Relaxed structures from a DFT study of Si on C's site near the interface of SiO2 on 4H-SiC(1-100)

They can include metastable forms and reference structures, such as a clean host or a free molecule. Learned potentials proposed many of the starting structures, and made any amorphous part.

A periodic cell (C159H8O138Si225, charge -1, net moment 1 μB), relaxed in HSE06:
530
Lattice="12.3112 10.0772 0 -12.3112 10.0772 0 -0.1149 0.7693 25.09" pbc="T T T"
Si -4.683 5.17 0.195
Si 4.53 5.279 0.189
C -4.54 7.075 0.208
C 7.769 7.072 0.208
C -7.703 7.197 0.177
C 4.61 7.193 0.166
H -9.274 10.03 0.193
H 3.036 10.026 0.183
Si -4.683 15.244 0.199
Si 4.53 15.362 0.191
Si 1.483 5.289 0.327
C 1.492 7.179 0.252
Si 1.482 15.371 0.33
C 1.495 17.261 0.257
Si -1.56 5.144 0.372
C -1.564 7.036 0.383
Si -1.561 15.223 0.372
C -1.565 17.115 0.385
Si 3.03 2.785 1.135
C -3.158 4.541 1.141
Si -6.141 7.774 1.068
Si 3.059 7.761 1.141
Si 6.169 7.771 1.065
Si 6.098 12.77 1.146
Si 3.029 12.864 1.133
C -3.158 14.618 1.144
C -6.234 14.656 1.063
C 6.078 14.657 1.059
Si -0.012 2.647 1.175
Si -3.123 2.696 1.24
C -0.007 4.534 1.187
C 3.038 4.678 1.196
Si -9.252 7.764 1.15
Si -3.094 7.757 1.213
Si -0.027 7.757 1.2
Si 9.217 7.757 1.214
C -9.266 9.631 1.216
C -0.076 9.636 1.209
C 3.045 9.629 1.207
C -6.142 9.657 1.179
C -3.12 9.653 1.199
C 6.17 9.655 1.172
C 9.196 9.653 1.197
Si -0.015 12.724 1.17
Si -6.214 12.771 1.158
Si -3.127 12.774 1.244
C -0.009 14.611 1.187
C 3.037 14.757 1.196
Si -0.027 17.837 1.201
C -0.072 19.715 1.212
C 1.533 2.087 2.043
Si -7.718 10.282 2.041
Si 4.594 10.28 2.03
C -7.76 12.18 2.018
C 1.531 12.164 2.037
C 4.552 12.18 2.008
C -1.565 2.08 2.083
Si -10.809 10.272 2.06
Si -4.647 10.269 2.108
Si -1.588 10.263 2.11
Si 1.501 10.271 2.052
Si 7.666 10.268 2.101
Si 10.726 10.263 2.112
C -4.679 12.164 2.083
C -1.567 12.157 2.081
C 7.632 12.164 2.071
Si -6.202 5.219 2.881
Si -3.132 5.212 2.926
Si 6.11 5.218 2.885
C -6.162 7.119 2.862
C 3.054 7.138 2.926
C 6.149 7.117 2.86
Si -3.132 15.29 2.928
C 3.053 17.217 2.932
Si -0.027 5.199 2.959
Si 3.045 5.251 2.959
C -3.104 7.108 2.959
C -0.025 7.1 2.954
Si -0.029 15.278 2.959
Si 3.044 15.33 2.959
C -3.103 17.185 2.96
C -0.025 17.178 2.955
Si -1.569 2.703 3.844
Si 1.514 2.707 3.828
C -4.671 4.596 3.803
C -1.584 4.591 3.82
C 1.512 4.596 3.849
C 4.585 4.601 3.813
Si -4.649 7.737 3.821
Si -1.564 7.731 3.846
Si 1.513 7.746 3.833
Si 7.662 7.736 3.819
Si -7.709 7.755 3.794
Si 4.603 7.752 3.789
C -10.812 9.636 3.834
C -7.718 9.643 3.817
C 1.499 9.635 3.826
C 4.593 9.641 3.807
Si -7.744 12.788 3.812
Si -4.664 12.784 3.842
Si -1.571 12.782 3.842
Si 1.511 12.785 3.82
Si 4.568 12.788 3.799
Si 7.647 12.784 3.829
C -4.669 14.672 3.808
C -1.585 14.669 3.822
C 1.51 14.674 3.847
C 4.584 14.679 3.808
Si -1.563 17.81 3.848
Si 1.512 17.826 3.837
C -4.646 9.625 3.858
C -1.577 9.621 3.861
C 7.666 9.624 3.851
C 10.736 9.622 3.864
Si -0.031 0.186 4.735
C -0.029 2.083 4.717
Si -9.266 10.263 4.714
Si -6.191 10.267 4.721
Si -3.11 10.26 4.741
Si -0.033 10.262 4.726
Si 3.046 10.262 4.701
Si 6.121 10.265 4.71
Si 9.2 10.26 4.738
C -9.269 12.159 4.712
C -6.204 12.159 4.702
C -3.113 12.157 4.72
C -0.031 12.16 4.71
C 3.041 12.158 4.697
C 6.107 12.158 4.685
C 9.193 12.157 4.707
Si -4.66 5.229 5.585
Si -1.579 5.224 5.6
Si 1.502 5.225 5.624
Si 4.583 5.227 5.591
C -7.72 7.126 5.577
C -4.651 7.121 5.592
C -1.57 7.115 5.613
C 1.507 7.12 5.611
C 4.594 7.124 5.573
C 7.662 7.118 5.591
Si -4.658 15.303 5.591
Si -1.579 15.304 5.602
Si 1.5 15.307 5.621
Si 4.581 15.308 5.585
C -1.568 17.194 5.616
C 1.507 17.2 5.615
Si -0.039 2.706 6.495
Si 3.033 2.705 6.489
C -3.118 4.597 6.471
C -0.049 4.596 6.497
C 3.047 4.597 6.499
Si -6.186 7.75 6.477
Si -3.111 7.745 6.492
Si -0.037 7.741 6.505
Si 3.054 7.74 6.485
Si 6.128 7.745 6.474
C -9.271 9.633 6.489
C -6.188 9.637 6.488
C -3.104 9.633 6.505
C -0.036 9.63 6.495
C 3.04 9.631 6.475
C 6.124 9.632 6.476
C 9.206 9.632 6.501
Si -6.199 12.782 6.474
Si -3.108 12.784 6.493
Si -0.041 12.786 6.482
Si 3.034 12.785 6.468
Si 6.114 12.783 6.452
Si 9.197 12.784 6.479
C -6.196 14.669 6.466
C -3.112 14.673 6.48
C -0.048 14.675 6.498
C 3.045 14.676 6.493
C 6.111 14.671 6.458
Si -3.111 17.822 6.492
Si -0.035 17.823 6.512
Si 3.052 17.823 6.492
C -0.034 19.71 6.505
Si 4.582 10.261 7.348
C -7.736 12.159 7.347
C 4.578 12.155 7.315
C 7.65 12.157 7.335
C -1.583 2.089 7.37
C 1.493 2.083 7.378
Si -10.811 10.267 7.394
Si -7.732 10.265 7.37
Si -4.647 10.266 7.375
Si -1.565 10.268 7.394
Si 1.5 10.262 7.371
Si 7.663 10.264 7.366
Si 10.742 10.27 7.397
C -4.652 12.159 7.351
C -1.565 12.166 7.389
C 1.49 12.157 7.35
C -6.179 7.122 8.241
C 6.138 7.116 8.239
Si -6.195 15.3 8.234
Si 6.109 15.307 8.226
Si -3.115 5.231 8.251
Si -0.06 5.223 8.282
Si 3.046 5.22 8.289
C -3.111 7.124 8.262
C -0.047 7.119 8.284
C 3.056 7.117 8.268
Si -3.109 15.306 8.261
Si -0.057 15.306 8.283
Si 3.044 15.304 8.281
C -3.108 17.198 8.261
C -0.042 17.198 8.292
C 3.052 17.198 8.274
C -4.67 4.597 9.077
C 1.478 4.588 9.147
Si -7.7 7.742 9.146
Si 1.505 7.741 9.148
Si 4.618 7.733 9.139
Si 7.668 7.748 9.146
Si -4.646 7.753 9.146
C -7.729 9.626 9.13
C -4.637 9.637 9.143
C 1.494 9.629 9.145
C 4.588 9.617 9.108
C 7.671 9.632 9.133
Si -7.743 12.783 9.114
Si -4.653 12.787 9.118
Si 1.478 12.775 9.12
Si 4.579 12.783 9.067
Si 7.645 12.785 9.101
C -4.658 14.674 9.093
C 1.481 14.665 9.145
Si -1.584 2.713 9.159
Si 1.472 2.694 9.167
C -1.605 4.609 9.19
C 4.606 4.597 9.162
Si -1.59 7.751 9.178
C -10.817 9.636 9.169
C -1.559 9.64 9.168
C 10.747 9.638 9.17
Si -1.563 12.789 9.178
C -1.59 14.679 9.204
C 4.596 14.671 9.155
Si -1.591 17.829 9.179
Si 1.507 17.828 9.168
C 3.042 12.122 9.899
C 6.092 12.145 9.936
Si -9.266 10.244 10.045
Si 3.053 10.226 9.995
Si -6.192 10.269 9.996
Si -3.098 10.277 10.04
Si 6.12 10.262 9.979
Si 9.208 10.275 10.035
C -9.274 12.141 9.989
C -6.202 12.15 9.951
C -3.115 12.16 10.009
C 9.168 12.156 9.987
C -0.069 2.102 10.069
Si -0.027 10.266 10.079
C -0.019 12.17 10.098
Si -0.035 20.358 10.099
Si -4.679 5.238 10.822
Si -4.664 15.313 10.842
Si 1.473 5.233 10.911
C -7.646 7.108 10.92
C -4.64 7.136 10.925
C 1.511 7.129 10.917
C 4.67 7.125 10.921
C 7.676 7.134 10.927
Si 1.475 15.31 10.915
C 1.513 17.198 10.944
Si 4.653 5.231 10.967
Si -1.617 5.268 10.992
C -1.615 7.161 10.979
Si -1.605 15.328 11.01
Si 4.638 15.297 10.965
C -1.62 17.214 10.973
Si 3.024 12.771 11.597
C 3.054 4.64 11.709
C 6.131 9.678 11.744
Si -9.266 12.817 11.734
Si -6.214 12.756 11.7
Si 6.039 12.752 11.686
C 3.027 14.656 11.728
C -3.213 4.565 11.752
Si 3.103 7.695 11.757
Si -6.142 7.81 11.824
Si -0.035 7.75 11.8
Si 6.174 7.807 11.823
C -9.225 9.557 11.795
C 3.07 9.568 11.772
C -6.176 9.68 11.759
C -3.089 9.696 11.827
C 9.21 9.691 11.824
Si -3.09 12.763 11.781
Si 9.155 12.76 11.754
C -6.095 14.632 11.847
C -3.194 14.643 11.784
C 6.191 14.623 11.827
Si -0.06 17.824 11.798
Si 3.119 17.772 11.781
Si -0.119 2.772 11.908
C -0.09 4.679 11.886
Si -3.144 7.823 11.856
C -0.02 9.618 11.876
Si -0.014 12.821 11.914
C -0.056 14.713 11.916
Si -3.145 17.898 11.861
C -0.045 19.67 11.873
Si 4.585 10.277 12.628
Si 7.64 10.337 12.643
C 1.609 12.119 12.646
C -7.709 12.19 12.623
C -4.674 12.197 12.611
C 4.497 12.165 12.572
C 7.56 12.197 12.598
C -1.683 2.078 12.676
Si 1.571 10.212 12.677
Si -7.722 10.299 12.658
Si -4.661 10.336 12.653
C -1.569 12.158 12.704
Si -10.759 10.058 12.777
Si -1.547 10.286 12.783
Si 10.758 10.291 12.785
O -3.633 4.945 13.108
O -3.618 15.037 13.136
O 3.257 6.949 13.221
O 3.327 16.976 13.22
Si 1.52 2.147 13.333
O -0.056 7.088 13.299
O -0.148 17.149 13.291
Si 3.011 5.342 13.414
Si 2.988 15.403 13.432
O -5.921 7.51 13.452
O 6.39 7.509 13.456
O -3.337 7.569 13.488
Si -5.154 14.518 13.518
Si 7.142 14.517 13.477
O -3.342 17.658 13.496
Si 0.088 5.482 13.585
Si 0.063 15.571 13.601
H -1.697 2.481 13.696
H -1.642 12.553 13.725
O -4.95 12.908 13.846
O 7.3 12.91 13.843
O 2.114 12.589 13.93
H 4.624 9.825 14.033
O 1.579 5.191 14.139
O -10.536 9.133 14.111
H -7.689 9.837 14.063
Si 3.753 12.845 14.111
O -4.69 9.733 14.171
O 1.753 9.698 14.206
O 7.601 9.745 14.164
O 1.554 15.335 14.155
O 4.069 4.465 14.266
Si -4.647 8.108 14.315
Si 7.66 8.122 14.321
Si -8.247 12.884 14.252
O 3.98 14.465 14.319
O -1.47 9.823 14.359
O 10.865 9.815 14.364
O -9.746 12.389 14.649
O -5.715 5.114 14.801
O -0.882 5.104 14.825
O -0.903 15.16 14.83
O -5.724 15.11 14.876
O 4.21 12.156 15.474
O -7.389 12.426 15.525
O 2.843 7.732 15.749
Si 1.805 8.988 15.652
Si 1.789 18.838 15.659
O -4.628 7.835 15.91
O 7.67 7.865 15.919
Si -1.09 9.419 15.885
O 2.789 17.57 15.891
Si -1.082 19.473 15.892
O 0.274 8.534 15.962
O 0.233 18.521 16.027
Si -0.846 4.668 16.379
Si -0.877 14.781 16.399
Si 6.213 15.169 16.361
Si -6.106 15.251 16.44
O -1.189 3.09 16.461
O 5.177 6.434 16.5
O -1.236 13.206 16.498
O -7.13 6.317 16.573
O -2.32 8.692 16.614
O -9.94 9.982 16.582
O -2.345 18.797 16.613
O 2.338 10.091 16.729
Si 4.045 7.519 16.834
O -0.758 10.715 16.773
O 11.596 10.679 16.783
Si -8.266 7.39 16.918
Si 4.285 12.89 16.912
O 5.61 13.787 16.948
Si -7.86 12.937 16.985
O 3.108 3.761 17.104
O 0.615 4.873 17.089
O -4.69 5.167 17.094
O -7.646 8.906 17.075
O 4.676 9.017 17.089
O 0.58 14.999 17.106
O -4.66 15.369 17.085
O -2.002 5.445 17.191
Si -3.776 8.346 17.224
Si 8.521 8.38 17.235
O 3.07 13.926 17.152
O -2.001 15.587 17.216
O -6.703 14.014 17.319
Si -0.52 2.011 17.461
Si -0.547 12.116 17.47
Si -8.679 10.076 17.605
O 1.032 2.372 17.723
Si 3.64 10.138 17.701
O 1.009 12.494 17.693
Si 1.672 3.857 17.811
O -8.038 11.55 17.816
Si 1.623 13.988 17.84
O 4.258 11.619 17.916
Si -3.412 5.505 17.977
O -4.5 9.617 17.984
O 7.789 9.652 17.981
Si -3.406 15.644 18.01
O 3.298 7.104 18.217
O -3.622 7.106 18.294
O 3.366 17.085 18.34
O -3.613 17.244 18.337
O -1.205 2.119 18.916
O -1.192 12.205 18.938
O -3.414 4.368 19.148
O -9.149 9.578 19.079
O -3.419 14.47 19.149
O 3.225 9.599 19.173
O 1.899 4.29 19.358
O 1.844 14.387 19.387
Si 3.369 8.025 19.547
Si -4.26 10.211 19.509
Si 8.027 10.217 19.515
Si -8.954 8.046 19.579
O -2.689 9.805 19.644
O 9.597 9.808 19.651
O -4.393 11.876 19.773
O 7.9 11.877 19.799
O 4.842 7.783 20.15
O -7.49 7.898 20.225
Si -3.733 13.346 20.305
Si 8.58 13.339 20.315
O -0.581 8.181 20.36
O -0.606 18.256 20.372
Si -0.993 2.171 20.516
O 2.118 7.643 20.465
O -5.254 9.342 20.506
O 7.024 9.329 20.489
Si -0.996 12.252 20.54
O 2.095 17.761 20.491
Si 1.261 4.336 20.84
Si -1.607 9.389 20.764
Si -1.628 19.471 20.767
Si 1.235 14.429 20.878
O 0.235 3.096 20.994
O 0.454 5.744 21.006
O 0.217 13.185 21.041
O 0.438 15.84 21.042
O -2.37 2.812 21.069
Si 0.651 7.352 21.061
Si -6.173 8.115 21.116
Si 6.122 8.081 21.081
O -0.756 10.739 21.075
O 11.547 10.737 21.065
O -2.38 12.89 21.073
Si 0.631 17.449 21.081
O -5.377 6.701 21.262
O 6.944 6.69 21.262
O -4.506 14.27 21.434
O 7.808 14.277 21.434
O 2.459 4.152 21.951
O -2.597 8.975 21.963
O 9.694 8.982 21.968
O 2.455 14.239 21.958
Si -4.503 5.662 22.168
Si -4.5 15.731 22.173
O -3.064 6.438 22.359
O -3.064 16.512 22.364
O 5.485 8.354 22.535
O 0.652 7.877 22.578
O -6.773 8.374 22.59
O 0.632 17.976 22.596
Si -2.915 7.895 23.086
O -9.366 8.969 23.14
O 2.936 8.984 23.143
Si -2.929 17.973 23.086
Si 2.747 4.511 23.503
Si 2.748 14.597 23.508
Si -7.831 8.942 23.645
Si 4.475 8.935 23.629
O -4.988 5.477 23.718
Si 1.406 8.786 23.66
O -11.54 10.303 23.709
O 0.75 10.289 23.699
O -4.986 15.546 23.722
Si 1.414 18.871 23.667
O 4.094 5.423 23.77
O -7.358 10.512 23.771
O 4.974 10.496 23.754
O 4.094 15.508 23.771
O 1.461 5.418 23.919
O -4.283 8.244 23.93
O 8.008 8.239 23.926
O -1.827 10.946 23.917
O 10.497 10.947 23.918
O -4.671 10.979 23.886
O 7.652 10.98 23.882
O 1.46 15.502 23.921
H -1.625 5.502 24.05
O -1.643 8.111 24.069
H -1.626 15.579 24.051
O -1.659 18.194 24.072
Si -0.325 1.036 24.588
O 2.862 3.267 24.579
Si -0.335 11.108 24.584
Si -6.143 11.202 24.581
Si 6.176 11.197 24.572
Si -3.248 11.285 24.627
Si 9.074 11.285 24.625
O 2.861 13.348 24.576
O -0.089 2.652 24.786
O -0.095 12.724 24.783
O -6.351 12.809 24.769
O 5.96 12.803 24.758
O -3.236 12.904 24.834
O 9.086 12.905 24.83
